Relaxed crystal structures

Sr2ZnAs2 (Ibam), relaxed in r2SCAN+rVV10:
{"group": "Ibam", "cell": {"a": 6.568, "b": 12.766, "c": 6.334}, "sites": [["Sr", "8j", 0.1948, 0.3605, 0], ["Zn", "4a", 0, 0, 0.25], ["As", "8j", 0.2118, 0.1131, 0]]}

Sr2PtP2 (Immm), relaxed in r2SCAN+rVV10:
{"group": "Immm", "cell": {"a": 8.778, "b": 6.844, "c": 3.789}, "sites": [["Sr", "4f", 0.1954, 0.5, 0], ["Pt", "2a", 0, 0, 0], ["P", "4h", 0, 0.2253, 0.5]]}

Sr2PtAs2 (Cmc21), relaxed in r2SCAN+rVV10:
{"group": "Cmc2_1", "cell": {"a": 3.94, "b": 10.984, "c": 11.711}, "sites": [["Sr", "4a", 0, 0.1719, 0.407], ["Sr", "4a", 0, 0.5691, 0.1264], ["Pt", "4a", 0, 0.8703, 0.2458], ["As", "4a", 0, 0.4517, 0.362], ["As", "4a", 0, 0.2826, 0.137]]}

Sr2GeI2 (C2/m), relaxed in r2SCAN:
{"group": "C2/m", "cell": {"a": 19.662, "b": 4.32, "c": 9.091, "beta": 96.33}, "sites": [["Sr", "4i", 0.19, 0, 0.7036], ["Sr", "4i", 0.1234, 0, 0.1126], ["Ge", "4i", 0.2864, 0, 0.0459], ["I", "4i", 0.0313, 0, 0.7805], ["I", "4i", 0.3469, 0, 0.5866]]}

Sr2GeI2 (P21/m), relaxed in r2SCAN+rVV10:
{"group": "P2_1/m", "cell": {"a": 9.337, "b": 4.258, "c": 9.115, "beta": 89.16}, "sites": [["Sr", "2e", 0.8868, 0.25, 0.7172], ["Sr", "2e", 0.727, 0.25, 0.142], ["Ge", "2e", 0.0744, 0.25, 0.0385], ["I", "2e", 0.5492, 0.25, 0.8101], ["I", "2e", 0.2052, 0.25, 0.5567]]}

Sr2PtSb2 (Cmc21), relaxed in r2SCAN:
{"group": "Cmc2_1", "cell": {"a": 4.15, "b": 11.765, "c": 12.49}, "sites": [["Sr", "4a", 0, 0.1756, 0.405], ["Sr", "4a", 0, 0.5639, 0.1305], ["Pt", "4a", 0, 0.8726, 0.2458], ["Sb", "4a", 0, 0.4517, 0.3652], ["Sb", "4a", 0, 0.2818, 0.137]]}

Sr2CdSb2 (Cmc21), relaxed in r2SCAN+rVV10:
{"group": "Cmc2_1", "cell": {"a": 4.757, "b": 17.896, "c": 7.841}, "sites": [["Sr", "4a", 0, 0.0265, 0], ["Sr", "4a", 0, 0.2027, 0.3289], ["Cd", "4a", 0, 0.4064, 0.1603], ["Sb", "4a", 0, 0.1728, 0.7543], ["Sb", "4a", 0, 0.4335, 0.7859]]}
